Relaxed point defects in LaTa7O19 (P-6c2)

Each is one defect in a periodic cell, named by the atoms that it adds and removes. Nearby atoms may have rearranged, and its site needn't be the most stable one. Unless it was free, the lattice is the bulk crystal's, which may come from another functional.

O in place of one La atom (La5O115Ta42, charge +1), loosely relaxed in r2SCAN:
162
Lattice="9.3643 5.4065 0 0 10.813 0 0 0 20.0286" pbc="T T T"
Ta 0.025 3.47 0.002
La 3.029 5.501 -0.001
Ta 3.026 9.11 0.011
La 6.279 10.679 0.009
Ta 5.866 14.187 0.009
O 7.85 14.633 0.902
O 1.611 3.812 1.146
O 5.206 4.842 1.109
O 5.393 12.78 1.136
O 2.493 7.558 1.154
O 8.692 7.551 1.17
O 4.765 9.217 1.176
O 2.23 10.344 1.203
O 8.383 10.31 1.154
O 3.125 5.392 2.62
O 9.338 5.392 2.643
O 6.256 10.831 2.716
O 8.056 12.714 2.86
O 1.461 1.819 3.113
O 3.893 3.223 3.144
Ta 1.911 3.781 3.132
Ta 5.106 5.145 3.142
O 7.049 5.72 3.096
O 0.886 5.858 3.088
O 4.611 7.133 3.085
Ta 2.368 7.249 3.143
Ta 8.53 7.191 3.095
O 6.93 8.327 3.072
O 0.864 8.653 3.141
Ta 5.193 9.052 3.096
Ta 1.926 10.622 3.113
Ta 8.337 10.84 3.051
O 3.763 11.393 3.194
Ta 5.213 12.551 3.205
O 6.281 14.304 3.174
Ta 8.258 14.651 3.225
O 3.187 9.046 3.394
O 9.289 9.052 3.357
O 2.087 4.076 5.013
O 4.869 5.128 5.014
O 2.503 6.971 5.028
O 8.697 6.957 5.01
O 5.217 9.471 4.993
O 1.675 10.59 5.042
O 7.975 10.688 4.959
O 5.64 12.428 5.025
O 8.32 14.813 5.045
O 0.016 3.58 6.621
O 6.279 3.624 6.694
O 3.099 9.017 6.663
Ta 8.231 10.604 6.847
Ta 1.999 3.78 6.9
Ta 5.157 5.292 6.914
O 0.806 5.801 6.943
Ta 2.254 7.197 6.904
O 4.701 7.225 6.924
Ta 8.487 7.207 6.879
O 7.043 8.614 6.905
Ta 5.092 9.179 6.869
Ta 2.04 10.73 6.896
O 3.933 11.281 6.933
Ta 5.394 12.652 6.919
O 1.609 1.822 6.968
O 3.906 3.142 6.959
O 6.993 5.944 6.989
O 0.731 8.431 6.984
O 7.794 12.578 6.981
Ta 8.274 14.48 6.974
O 3.15 5.413 7.385
O 0.009 10.791 7.354
O 6.239 10.816 7.363
O 1.624 3.837 8.878
O 5.26 4.895 8.883
O 2.527 7.502 8.878
O 8.773 7.514 8.861
O 4.739 9.237 8.866
O 2.138 10.299 8.868
O 8.376 10.287 8.86
O 5.634 12.913 8.889
O 7.881 14.621 8.901
Ta 0.013 3.616 10.013
La 3.114 5.43 10.036
Ta 3.135 9.007 10.029
La 0.052 10.839 10.015
La 6.259 10.791 10.014
Ta 6.24 14.414 10.015
O 7.239 4.916 11.131
O 0.614 2.109 11.157
O 4.629 3.816 11.153
O 1.01 4.899 11.168
O 3.743 7.513 11.179
O 1.531 9.236 11.167
O 7.762 9.246 11.167
O 4.139 10.292 11.169
O 6.866 12.923 11.163
O 3.139 5.396 12.679
O 9.356 5.421 12.651
O 6.271 10.834 12.681
O 2.357 3.111 13.087
Ta 4.229 3.678 13.097
Ta 7.333 5.27 13.065
O 5.505 5.943 13.065
O 1.603 7.227 13.112
O 7.804 7.212 13.086
O 5.461 8.583 13.093
Ta 7.366 9.136 13.137
Ta 4.265 10.636 13.148
O 2.329 11.23 13.094
O 8.638 11.351 13.097
O 4.634 12.59 13.075
Ta 7.171 12.646 13.125
O 8.609 13.991 13.082
Ta 0.86 1.807 13.157
Ta 1.129 5.285 13.155
Ta 3.979 7.208 13.182
Ta 1.157 9.199 13.171
O 6.237 3.616 13.337
O 0.005 3.627 13.374
O 3.141 9.013 13.411
O 0.645 1.566 15.011
O 4.222 4.09 14.986
O 1.464 5.183 15.021
O 7.644 5.178 14.994
O 1.042 9.443 15.046
O 7.289 9.489 15.01
O 4.573 10.572 15.037
O 6.877 12.459 15.022
O 3.841 6.986 15.07
O 0.03 3.603 16.61
O 3.118 8.988 16.694
Ta 4.189 3.759 16.821
Ta 7.464 5.239 16.809
Ta 0.845 1.776 16.94
O 2.359 3.157 16.883
O 6.222 3.658 16.852
Ta 1.108 5.252 16.93
O 7.884 7.202 16.941
Ta 7.434 9.202 16.897
Ta 4.195 10.678 16.913
O 2.396 11.362 16.946
O 4.735 12.633 16.883
Ta 7.033 12.614 16.895
O 1.379 7.177 16.964
Ta 4.145 7.24 16.974
O 5.555 8.552 16.96
Ta 1.096 9.073 16.955
O 8.516 11.22 16.95
O 8.508 13.989 16.976
O 5.582 5.909 17.08
O 3.147 5.444 17.341
O 0.019 10.777 17.308
O 6.218 10.811 17.4
O 0.688 2.146 18.839
O 4.437 3.717 18.899
O 1.006 4.895 18.864
O 3.757 7.519 18.885
O 1.534 9.189 18.854
O 7.79 9.202 18.876
O 4.122 10.303 18.887
O 6.79 12.873 18.933
O 7.238 4.87 19.1
O 8.285 4.784 20.021

O in place of one La atom (La5O115Ta42, charge -1, atomic moments summing to 1.7 μB), loosely relaxed in r2SCAN:
162
Lattice="9.3643 5.4065 0 0 10.813 0 0 0 20.0286" pbc="T T T"
Ta 0.061 3.479 0.021
Ta 3.02 9.075 0.007
La 6.27 10.673 0.029
Ta 6.129 14.185 0.189
O 1.65 3.792 1.137
O 2.497 7.505 1.126
O 8.384 10.243 1.149
O 7.751 14.568 1.122
O 5.196 4.836 1.16
O 8.784 7.53 1.22
O 4.733 9.197 1.154
O 2.191 10.313 1.194
O 5.437 12.774 1.153
O 3.112 5.395 2.619
O 6.234 10.767 2.651
O 0.003 10.776 2.819
O 6.923 5.904 3.023
O 0.67 8.332 3.009
Ta 8.286 14.501 3.025
O 1.729 1.828 3.056
Ta 1.988 3.773 3.139
Ta 5.081 5.201 3.146
O 0.796 5.745 3.097
Ta 2.251 7.189 3.111
O 4.615 7.192 3.11
Ta 8.397 7.154 3.081
O 6.991 8.569 3.091
Ta 5.035 9.148 3.125
Ta 8.237 10.554 3.122
Ta 2.035 10.769 3.066
O 7.707 12.531 3.069
O 3.962 3.191 3.158
O 3.973 11.233 3.164
Ta 5.457 12.582 3.247
O 6.277 14.4 3.346
O 0.009 3.514 3.395
O 3.045 9.009 3.365
O 2.103 4.06 5.028
O 4.811 5.159 5.034
O 2.462 6.95 5.003
O 8.679 6.963 5.001
O 5.205 9.449 5.023
O 1.704 10.582 4.989
O 7.933 10.568 5.027
O 8.298 14.784 4.966
O 5.631 12.339 5.082
O 3.148 8.979 6.658
O 9.361 9.02 6.659
O 6.211 14.376 6.692
Ta 1.973 10.601 6.837
Ta 8.22 14.554 6.827
O 1.498 1.776 6.926
Ta 1.971 3.736 6.896
Ta 5.167 5.285 6.9
O 7.047 5.829 6.926
Ta 2.267 7.201 6.881
Ta 8.538 7.213 6.856
O 0.806 8.577 6.909
Ta 5.15 9.144 6.893
Ta 8.26 10.699 6.898
O 3.82 3.046 6.983
O 0.797 5.864 6.967
O 4.72 7.194 6.965
O 7.015 8.507 6.958
O 3.874 11.239 6.955
Ta 5.285 12.6 6.951
O 7.89 12.618 6.959
O 3.139 5.383 7.358
O 6.249 10.816 7.388
O 9.354 16.19 7.359
O 1.623 3.819 8.882
O 5.244 4.872 8.87
O 2.517 7.496 8.87
O 8.765 7.498 8.878
O 4.751 9.224 8.88
O 2.138 10.283 8.866
O 8.383 10.287 8.873
O 5.598 12.881 8.901
O 7.857 14.61 8.866
Ta 0.016 3.583 10.019
La 3.129 5.413 10.024
Ta 3.128 9.012 10.01
La 0.059 10.814 9.977
La 6.267 10.779 10.022
Ta 6.265 14.392 9.97
O 7.246 4.948 11.078
O 0.637 2.099 11.163
O 4.662 3.834 11.168
O 1.023 4.88 11.173
O 3.743 7.509 11.161
O 1.535 9.235 11.163
O 7.77 9.243 11.166
O 4.134 10.3 11.161
O 6.881 12.927 11.152
O 9.36 5.416 12.637
O 3.155 5.398 12.69
O 6.269 10.851 12.659
Ta 7.306 5.342 12.968
O 5.51 5.995 13.022
O 8.644 13.91 13.042
O 2.369 3.128 13.107
Ta 4.251 3.69 13.123
O 1.601 7.209 13.089
O 7.811 7.25 13.064
O 5.46 8.631 13.097
Ta 7.396 9.198 13.145
Ta 4.267 10.641 13.149
O 2.359 11.271 13.098
O 8.606 11.275 13.102
O 4.682 12.607 13.079
Ta 7.159 12.655 13.137
Ta 0.877 1.793 13.176
Ta 1.148 5.261 13.154
Ta 3.968 7.242 13.154
Ta 1.131 9.17 13.165
O 6.277 3.651 13.313
O 0.023 3.612 13.383
O 3.127 9.029 13.398
O 7.722 5.195 14.876
O 0.69 1.567 15.034
O 4.297 4.051 15.015
O 1.486 5.167 15.019
O 3.811 6.982 15.02
O 1.033 9.437 15.026
O 7.287 9.517 15.018
O 4.598 10.635 15.03
O 6.927 12.466 15.036
O 0.053 3.557 16.643
Ta 7.429 5.405 16.639
O 3.12 9.05 16.635
O 7.697 7.272 16.842
O 6.418 14.513 16.84
O 2.421 3.222 16.948
Ta 4.372 3.805 16.903
Ta 1.193 5.173 16.925
O 5.485 5.882 16.9
O 1.647 7.145 16.935
Ta 3.998 7.27 16.931
Ta 1.099 9.051 16.949
Ta 7.446 9.234 16.901
Ta 4.3 10.643 16.921
Ta 7.126 12.609 16.928
O 4.827 12.667 16.941
Ta 1.005 1.778 16.962
O 5.462 8.649 16.957
O 8.581 11.166 16.958
O 2.485 11.395 16.986
O 8.696 13.752 16.974
O 9.326 16.193 17.222
O 3.191 5.411 17.396
O 6.276 10.83 17.449
O 0.641 2.11 18.82
O 1.551 9.193 18.817
O 4.735 3.874 18.888
O 1.03 4.866 18.878
O 3.773 7.514 18.878
O 7.786 9.163 18.89
O 4.128 10.294 18.898
O 6.888 12.922 18.943
O 7.169 5.376 19.072
O 7.193 6.453 19.658
La 3.117 5.431 20.01

O in place of one La atom (La5O115Ta42, charge -3), loosely relaxed in r2SCAN:
162
Lattice="9.3643 5.4065 0 0 10.813 0 0 0 20.0286" pbc="T T T"
Ta 0.012 3.491 0.031
Ta 2.995 9.098 0.017
La 6.243 10.783 0.017
O 7.884 13.988 0.97
O 1.628 3.831 1.128
O 5.277 4.908 1.085
O 2.488 7.534 1.123
O 4.72 9.238 1.15
O 5.548 12.898 1.119
O 8.738 7.542 1.219
O 2.184 10.347 1.216
O 8.39 10.293 1.156
O 8.519 15.31 1.177
O 3.148 5.431 2.563
O 6.267 10.826 2.601
O 1.877 1.907 3.027
O 6.89 6.051 3.036
O 0.738 8.34 3.029
Ta 8.397 14.513 2.962
O 0.084 0.098 3.052
O 4.04 3.297 3.122
Ta 2.018 3.832 3.125
Ta 5.113 5.241 3.102
O 0.848 5.769 3.1
Ta 2.334 7.22 3.124
O 4.584 7.249 3.085
Ta 8.379 7.209 3.092
O 7.011 8.682 3.129
Ta 5.047 9.247 3.114
Ta 8.256 10.587 3.127
Ta 2.086 10.849 3.088
O 4.048 11.258 3.128
Ta 5.536 12.679 3.116
O 7.736 12.539 3.173
O 6.383 14.497 3.223
O 0.047 3.538 3.379
O 3.063 9.066 3.379
O 2.119 4.082 5.028
O 4.852 5.203 4.995
O 2.49 6.977 5.018
O 8.656 7.071 5.034
O 5.206 9.474 5.035
O 7.958 10.564 5.046
O 1.821 10.663 5.029
O 5.603 12.442 5.023
O 8.356 14.81 4.95
O 0.006 3.642 6.707
O 6.246 3.607 6.662
O 3.155 9.023 6.69
Ta 8.24 14.622 6.788
Ta 1.993 3.758 6.9
Ta 5.135 5.257 6.885
O 7.049 5.826 6.922
O 4.703 7.197 6.948
Ta 8.51 7.239 6.876
Ta 2.272 7.25 6.892
O 0.806 8.598 6.917
Ta 5.152 9.144 6.898
Ta 2.018 10.676 6.876
Ta 8.282 10.744 6.901
Ta 5.364 12.627 6.897
O 7.853 12.656 6.946
O 1.569 1.827 6.953
O 3.902 3.164 6.971
O 0.797 5.918 6.967
O 6.992 8.489 6.996
O 3.899 11.317 6.987
O 0.013 0.021 7.349
O 3.129 5.418 7.369
O 6.263 10.821 7.36
O 1.624 3.84 8.887
O 5.265 4.911 8.874
O 2.512 7.511 8.879
O 8.758 7.508 8.891
O 4.742 9.24 8.882
O 2.132 10.314 8.893
O 8.373 10.318 8.884
O 5.647 12.914 8.872
O 7.871 14.649 8.863
Ta 0.003 3.599 10.024
La 3.128 5.417 10.017
Ta 3.112 9.023 10.029
La 0.006 10.813 10.016
La 6.244 10.813 10.016
Ta 6.293 14.438 9.986
O 4.627 3.821 11.135
O 6.864 12.914 11.146
O 0.61 2.098 11.156
O 1.007 4.895 11.156
O 7.244 4.89 11.155
O 3.737 7.504 11.162
O 1.505 9.226 11.159
O 7.748 9.233 11.155
O 4.119 10.298 11.159
O 3.127 5.393 12.653
O 9.35 5.406 12.666
O 6.25 10.816 12.66
O 2.34 3.094 13.056
Ta 4.213 3.67 13.079
Ta 1.119 5.289 13.142
O 5.51 5.935 13.07
O 1.544 7.219 13.076
O 7.82 7.212 13.097
O 5.463 8.572 13.08
Ta 7.373 9.142 13.15
O 2.315 11.212 13.109
O 8.605 11.315 13.065
O 4.622 12.575 13.051
Ta 7.136 12.634 13.122
O 8.58 13.985 13.103
Ta 0.837 1.797 13.175
Ta 7.355 5.242 13.177
Ta 4.004 7.189 13.154
Ta 1.145 9.183 13.184
Ta 4.249 10.622 13.156
O 6.212 3.596 13.342
O 0.001 3.625 13.357
O 3.131 8.99 13.367
O 0.65 1.579 15.017
O 4.136 4.077 14.951
O 1.429 5.185 15.002
O 7.635 5.181 15.023
O 3.757 6.983 15.02
O 1.032 9.406 15.041
O 7.262 9.443 15.017
O 4.548 10.571 15.025
O 6.858 12.354 14.977
O 6.233 3.603 16.601
O 9.342 8.969 16.622
O 3.077 9.023 16.667
Ta 4.243 3.792 16.822
O 2.324 3.218 16.889
Ta 1.096 5.184 16.915
O 5.424 5.82 16.947
Ta 4.007 7.242 16.932
O 5.486 8.495 16.946
Ta 7.375 9.143 16.925
Ta 4.178 10.685 16.918
O 8.518 11.198 16.933
O 4.706 12.633 16.872
Ta 7.027 12.582 16.878
Ta 0.854 1.773 16.969
Ta 7.379 5.237 16.972
O 1.457 7.142 16.953
O 7.767 7.183 16.99
Ta 1.044 9.037 16.971
O 2.409 11.419 16.977
O 8.525 13.892 16.985
O 0.009 10.773 17.221
O 3.105 5.428 17.358
O 6.189 10.771 17.365
O 0.643 2.145 18.843
O 4.533 3.771 18.849
O 7.144 4.805 18.846
O 1.518 9.192 18.839
O 6.711 12.852 18.82
O 0.98 4.885 18.869
O 3.721 7.521 18.869
O 7.755 9.21 18.891
O 4.096 10.307 18.882
Ta 6.132 3.602 19.933
La 3.074 5.451 19.973

O in place of one La atom (La5O115Ta42, charge -5), loosely relaxed in r2SCAN:
162
Lattice="9.3643 5.4065 0 0 10.813 0 0 0 20.0286" pbc="T T T"
Ta 0.002 3.501 0.001
La 6.229 10.799 0.031
O 1.615 3.834 1.131
O 5.245 4.895 1.13
O 2.488 7.521 1.13
O 4.736 9.207 1.143
O 8.369 10.319 1.148
O 5.601 12.902 1.145
O 8.713 7.596 1.218
O 2.274 10.325 1.248
O 7.779 14.537 1.217
O 3.11 5.421 2.612
O 6.239 10.795 2.648
O 0.027 10.815 2.852
O 6.946 5.906 3.048
Ta 8.303 14.545 3.048
O 1.711 1.875 3.068
O 3.96 3.248 3.096
Ta 1.962 3.807 3.114
Ta 5.096 5.207 3.11
O 0.805 5.789 3.096
Ta 2.274 7.234 3.11
O 4.618 7.202 3.09
Ta 8.413 7.172 3.054
O 0.708 8.379 3.057
O 6.959 8.55 3.106
Ta 5.065 9.152 3.091
Ta 8.246 10.624 3.102
Ta 2.05 10.797 3.079
O 3.967 11.319 3.14
Ta 5.445 12.648 3.11
O 7.763 12.564 3.116
O 3.078 9.036 3.393
O 9.355 8.968 3.388
O 6.287 14.437 3.411
O 2.1 4.066 5.022
O 4.811 5.211 5.024
O 2.458 6.966 5.017
O 8.682 7.013 5.008
O 5.193 9.458 5.019
O 1.744 10.609 5.022
O 7.932 10.576 5.025
O 5.601 12.387 5.035
O 8.321 14.825 5.015
O 0.007 3.61 6.683
O 6.234 3.61 6.688
O 3.122 9.002 6.689
O 1.564 1.808 6.946
Ta 1.996 3.752 6.887
Ta 5.135 5.277 6.889
O 7.026 5.865 6.942
Ta 2.241 7.219 6.883
Ta 8.506 7.216 6.853
Ta 5.119 9.16 6.875
Ta 2.011 10.674 6.868
Ta 8.244 10.671 6.883
Ta 5.376 12.623 6.885
Ta 8.234 14.569 6.855
O 3.881 3.125 6.96
O 0.773 5.871 6.955
O 4.709 7.213 6.958
O 0.767 8.535 6.951
O 7.016 8.546 6.955
O 3.901 11.274 6.96
O 7.808 12.615 6.955
O 3.123 5.41 7.373
O 0.002 10.811 7.363
O 6.241 10.812 7.382
O 1.621 3.823 8.882
O 5.249 4.906 8.885
O 2.501 7.497 8.883
O 8.749 7.5 8.876
O 4.737 9.23 8.882
O 2.124 10.306 8.885
O 8.369 10.306 8.882
O 5.623 12.907 8.889
O 7.859 14.639 8.881
Ta 6.254 3.612 10.015
La 3.122 5.406 10.021
La 9.363 5.406 10.016
Ta 3.113 9.014 10.015
Ta 9.362 8.999 10.014
La 6.243 10.81 10.009
O 0.617 2.093 11.147
O 4.622 3.817 11.144
O 0.996 4.895 11.139
O 3.741 7.501 11.148
O 1.5 9.225 11.144
O 7.738 9.219 11.143
O 4.122 10.303 11.146
O 6.865 12.903 11.145
O 7.242 4.891 11.152
O 3.12 5.406 12.647
O 0.002 10.812 12.665
O 6.241 10.807 12.656
O 2.342 3.148 13.071
Ta 4.245 3.741 13.142
Ta 1.121 5.253 13.146
O 5.471 5.868 13.077
O 1.549 7.205 13.067
O 7.796 7.2 13.086
O 5.471 8.534 13.071
Ta 7.361 9.13 13.141
Ta 4.236 10.665 13.144
O 2.355 11.282 13.079
O 8.602 11.298 13.066
O 4.661 12.611 13.072
Ta 7.117 12.613 13.139
O 8.579 13.966 13.084
Ta 0.866 1.804 13.168
Ta 7.37 5.239 13.179
Ta 3.993 7.203 13.153
Ta 1.128 9.143 13.162
O 3.13 9.013 13.339
O 9.354 9.016 13.339
O 6.24 14.406 13.344
O 0.691 1.604 15.012
O 4.165 4.062 14.997
O 1.433 5.177 14.994
O 7.639 5.194 15.021
O 3.766 6.998 15.012
O 1.05 9.401 15.009
O 7.255 9.445 15.004
O 4.563 10.602 15.01
O 6.897 12.368 15.003
O -0.001 3.553 16.616
O 6.278 3.636 16.63
O 3.077 9.042 16.645
O 2.368 3.236 16.908
Ta 4.298 3.796 16.92
Ta 1.127 5.175 16.923
O 5.425 5.881 16.92
O 1.523 7.122 16.888
Ta 3.98 7.259 16.937
O 5.442 8.602 16.936
Ta 1.033 9.032 16.948
Ta 7.401 9.192 16.918
Ta 4.241 10.64 16.916
O 8.528 11.169 16.932
O 4.772 12.636 16.928
Ta 7.036 12.612 16.914
Ta 0.939 1.767 16.972
Ta 7.378 5.331 16.983
O 7.699 7.238 16.982
O 2.486 11.447 16.966
O 8.578 13.824 16.965
O 0.029 10.797 17.173
O 3.127 5.43 17.382
O 6.222 10.805 17.413
O 0.676 2.217 18.803
O 7.144 4.871 18.815
O 1.555 9.093 18.779
O 4.609 3.812 18.879
O 0.987 4.92 18.884
O 3.759 7.518 18.885
O 7.748 9.224 18.898
O 4.095 10.306 18.896
O 6.85 12.901 18.897
Ta 6.32 3.648 20.023
La 3.122 5.426 19.991
Ta 2.98 9.093 20.026
O 0.096 10.77 20.024

O in place of one La atom (La5O115Ta42, charge -2, atomic moments summing to 0.8 μB), loosely relaxed in r2SCAN:
162
Lattice="9.3643 5.4065 0 0 10.813 0 0 0 20.0286" pbc="T T T"
Ta 0.034 3.477 0.007
Ta 3.019 9.079 0.006
La 6.266 10.718 0.028
Ta 6.206 14.286 0.132
O 1.637 3.807 1.136
O 2.492 7.509 1.134
O 5.206 4.835 1.165
O 8.767 7.54 1.214
O 4.724 9.208 1.154
O 2.184 10.311 1.204
O 8.383 10.263 1.151
O 5.535 12.834 1.158
O 7.784 14.545 1.18
O 3.113 5.401 2.62
O 6.236 10.777 2.65
O 0.005 10.783 2.839
O 1.747 1.84 3.047
O 6.909 5.928 3.035
O 0.676 8.322 3.032
O 3.966 3.205 3.137
Ta 1.983 3.78 3.125
Ta 5.085 5.205 3.143
O 0.8 5.746 3.098
Ta 2.259 7.194 3.113
O 4.611 7.2 3.107
Ta 8.386 7.158 3.061
O 6.989 8.587 3.096
Ta 5.033 9.162 3.119
Ta 8.236 10.554 3.118
Ta 2.037 10.781 3.067
O 3.979 11.243 3.146
O 7.715 12.531 3.105
Ta 8.297 14.493 3.052
Ta 5.462 12.607 3.208
O 0.008 3.514 3.398
O 3.045 9.019 3.375
O 6.286 14.418 3.392
O 2.105 4.054 5.025
O 4.807 5.172 5.041
O 2.462 6.956 5.012
O 8.669 6.978 4.998
O 5.203 9.454 5.025
O 1.719 10.596 4.998
O 7.934 10.571 5.033
O 8.314 14.799 4.997
O 5.609 12.356 5.073
O -0.001 3.619 6.666
O 3.148 8.984 6.665
O 6.215 14.387 6.696
Ta 8.222 14.561 6.85
O 1.5 1.781 6.928
Ta 1.978 3.737 6.892
Ta 5.166 5.288 6.904
O 7.048 5.836 6.936
Ta 2.268 7.206 6.886
Ta 8.54 7.216 6.852
O 0.811 8.586 6.931
Ta 5.149 9.149 6.892
Ta 1.978 10.608 6.85
Ta 8.262 10.701 6.896
Ta 5.296 12.606 6.939
O 3.825 3.053 6.986
O 0.797 5.872 6.962
O 4.72 7.2 6.965
O 7.015 8.514 6.961
O 3.876 11.244 6.964
O 7.89 12.623 6.969
O 3.141 5.387 7.364
O 6.251 10.82 7.387
O 9.356 16.2 7.368
O 1.622 3.822 8.88
O 5.249 4.885 8.88
O 2.52 7.496 8.876
O 8.761 7.5 8.879
O 4.749 9.228 8.881
O 2.133 10.292 8.876
O 8.379 10.296 8.878
O 5.613 12.896 8.898
O 7.858 14.628 8.881
Ta 0.013 3.586 10.016
La 3.127 5.411 10.024
Ta 3.125 9.017 10.015
La 0.036 10.815 9.998
La 6.258 10.795 10.023
Ta 6.265 14.408 10
O 7.251 4.92 11.129
O 0.629 2.095 11.159
O 4.65 3.832 11.165
O 1.022 4.88 11.162
O 3.744 7.509 11.16
O 1.524 9.232 11.162
O 7.763 9.235 11.156
O 4.131 10.3 11.155
O 6.877 12.92 11.152
O 3.155 5.402 12.677
O 9.362 5.411 12.659
O 6.264 10.844 12.652
O 5.518 5.974 13.047
O 2.362 3.132 13.091
Ta 4.247 3.696 13.132
Ta 7.334 5.313 13.067
O 1.59 7.208 13.084
O 7.817 7.241 13.087
O 5.467 8.616 13.09
Ta 7.396 9.19 13.143
Ta 4.265 10.643 13.148
O 2.357 11.266 13.089
O 8.608 11.273 13.081
O 4.669 12.605 13.081
Ta 7.155 12.642 13.142
O 8.634 13.92 13.063
Ta 0.876 1.796 13.171
Ta 1.149 5.261 13.151
Ta 3.99 7.231 13.154
Ta 1.138 9.163 13.169
O 6.264 3.631 13.328
O 0.022 3.614 13.37
O 3.133 9.021 13.385
O 0.707 1.588 15.026
O 4.246 4.075 15.002
O 1.471 5.179 15.011
O 7.688 5.187 14.957
O 3.807 6.993 15.021
O 1.037 9.425 15.027
O 7.283 9.528 15.005
O 4.586 10.627 15.022
O 6.927 12.422 15.021
O 0.042 3.564 16.64
O 3.097 9.067 16.646
O 6.368 14.488 16.715
Ta 7.403 5.426 16.777
O 7.668 7.297 16.807
O 2.416 3.246 16.927
Ta 4.363 3.819 16.906
Ta 1.177 5.184 16.927
O 5.458 5.883 16.944
O 1.632 7.156 16.928
Ta 3.972 7.284 16.936
O 5.446 8.652 16.948
Ta 7.435 9.241 16.899
Ta 4.296 10.653 16.922
O 8.575 11.185 16.941
Ta 7.099 12.623 16.926
O 4.812 12.664 16.933
Ta 1.016 1.793 16.957
Ta 1.07 9.067 16.961
O 2.511 11.437 16.986
O 8.669 13.776 17.003
O 0.007 0.014 17.188
O 3.172 5.428 17.397
O 6.265 10.833 17.438
O 0.677 2.142 18.816
O 7.28 4.832 18.831
O 1.542 9.2 18.823
O 4.696 3.849 18.884
O 1.015 4.887 18.882
O 3.757 7.53 18.887
O 7.783 9.188 18.878
O 4.121 10.308 18.901
O 6.87 12.899 18.924
O 7.389 6.024 19.499
La 3.125 5.428 20.005

O in place of one Ta atom (La6O115Ta41, charge +1), loosely relaxed in r2SCAN:
162
Lattice="9.3643 5.4065 0 0 10.813 0 0 0 20.0286" pbc="T T T"
La 9.349 5.461 0.113
Ta 9.319 8.938 0.081
O 8.705 7.502 1.031
O 1.655 3.824 1.123
O 2.543 7.507 1.147
O 4.735 9.196 1.147
O 2.238 10.362 1.135
O 8.394 10.375 1.135
O 5.266 4.951 1.191
O 5.617 12.942 1.162
O 7.805 14.649 1.2
O 6.214 10.783 2.558
O 3.039 5.352 2.682
O 0.237 10.329 2.697
O 1.729 1.772 2.922
O 0.581 6.409 3.019
O 0.57 7.881 2.997
O 4.042 3.223 3.076
Ta 2.029 3.588 3.071
Ta 5.009 5.181 3.144
Ta 2.496 7.191 3.131
O 4.646 7.182 3.097
O 7.008 8.762 3.081
Ta 5.071 9.224 3.102
Ta 8.15 10.597 3.116
Ta 2.08 10.764 3.123
O 4.034 11.227 3.126
O 7.584 12.574 3.103
Ta 5.467 12.639 3.152
Ta 8.226 14.469 3.163
O 6.29 3.721 3.396
O 0.228 4.013 3.387
O 7.123 5.827 3.43
O 3.034 9.023 3.366
O 7.98 7.024 3.517
O 8.608 7.048 4.605
O 2.225 3.902 4.987
O 4.776 5.18 5.042
O 2.466 6.922 5
O 5.17 9.459 4.997
O 1.691 10.649 4.991
O 7.849 10.673 5.009
O 5.554 12.46 5.049
O 8.406 14.701 5.036
O 9.334 8.959 6.459
O 3.101 8.977 6.596
O 6.236 3.603 6.704
Ta 1.943 3.762 6.844
O 7.012 6.042 6.777
O 1.385 1.757 6.937
Ta 5.234 5.371 6.898
O 0.842 5.738 6.898
Ta 2.306 7.159 6.911
O 7.039 8.645 6.926
Ta 5.076 9.235 6.886
Ta 1.926 10.575 6.9
Ta 8.213 10.588 6.874
Ta 5.226 12.647 6.936
Ta 8.251 14.4 6.933
O 3.732 2.962 7.033
O 4.651 7.253 6.969
O 0.836 8.543 6.975
O 3.863 11.173 6.953
O 7.97 12.541 7.013
Ta 8.545 7.25 7.062
O 9.288 16.167 7.327
O 3.176 5.35 7.351
O 6.218 10.863 7.353
O 5.306 4.933 8.849
O 8.367 10.247 8.848
O 1.556 3.788 8.85
O 2.52 7.481 8.862
O 8.623 7.482 8.883
O 4.72 9.24 8.868
O 2.104 10.268 8.866
O 5.621 12.917 8.877
O 7.869 14.621 8.879
Ta 6.242 3.606 10.042
La 3.14 5.384 9.987
Ta 3.136 8.989 10.039
La 6.248 10.807 10.008
Ta 0.038 3.687 10.103
La 0.017 10.777 10.061
O 0.596 2.112 11.121
O 4.628 3.822 11.129
O 0.991 4.955 11.137
O 3.745 7.491 11.141
O 7.239 4.883 11.154
O 1.524 9.217 11.16
O 7.731 9.256 11.175
O 4.128 10.297 11.162
O 6.879 12.905 11.159
O 0.002 0.012 12.648
O 3.122 5.405 12.625
O 6.25 10.828 12.698
O 4.512 12.656 13.044
O 2.282 3.225 13.105
O 5.441 5.784 13.108
O 1.667 7.237 13.136
O 7.838 7.167 13.089
O 5.502 8.417 13.054
Ta 7.292 9.063 13.14
Ta 4.207 10.771 13.123
O 2.282 11.256 13.074
O 8.726 11.421 13.086
Ta 7.245 12.605 13.129
O 8.613 14.042 13.09
Ta 0.802 1.847 13.165
Ta 4.26 3.786 13.16
Ta 1.176 5.24 13.228
Ta 7.369 5.188 13.167
Ta 3.95 7.198 13.165
Ta 1.199 9.205 13.17
O 9.317 9.06 13.341
O 3.183 9.047 13.375
O 6.245 14.361 13.355
O 0.649 1.583 15.016
O 4.149 4.046 15.032
O 7.68 5.193 15.035
O 3.807 6.965 15.038
O 1.035 9.481 15.037
O 7.283 9.468 14.998
O 4.561 10.616 14.993
O 6.899 12.408 14.999
O 1.467 5.213 15.057
O 0.063 3.641 16.649
O 6.201 3.663 16.683
O 3.12 8.968 16.664
Ta 0.859 1.804 16.937
Ta 4.191 3.677 16.916
Ta 7.405 5.259 16.93
Ta 4.113 7.217 16.917
O 5.49 8.642 16.922
Ta 1.129 9.185 16.927
Ta 7.447 9.204 16.895
Ta 4.253 10.601 16.869
O 2.338 11.215 16.938
O 8.524 11.276 16.937
O 4.732 12.585 16.942
Ta 7.044 12.67 16.878
O 8.534 14.03 16.947
O 2.408 3.022 16.968
Ta 1.066 5.361 16.977
O 5.595 6.017 17.011
O 7.892 7.24 16.953
O 1.41 7.253 17.007
O 3.143 5.424 17.333
O 0.01 0.011 17.434
O 6.248 10.832 17.38
O 0.685 2.124 18.875
O 4.618 3.843 18.892
O 1.031 4.924 18.859
O 7.249 4.902 18.921
O 3.744 7.512 18.861
O 1.499 9.24 18.918
O 7.773 9.256 18.873
O 4.132 10.286 18.874
O 6.848 12.944 18.893
Ta 6.24 3.622 20.025
La 3.106 5.42 19.968
Ta 3.118 9.037 20.004
La 6.254 10.822 19.985
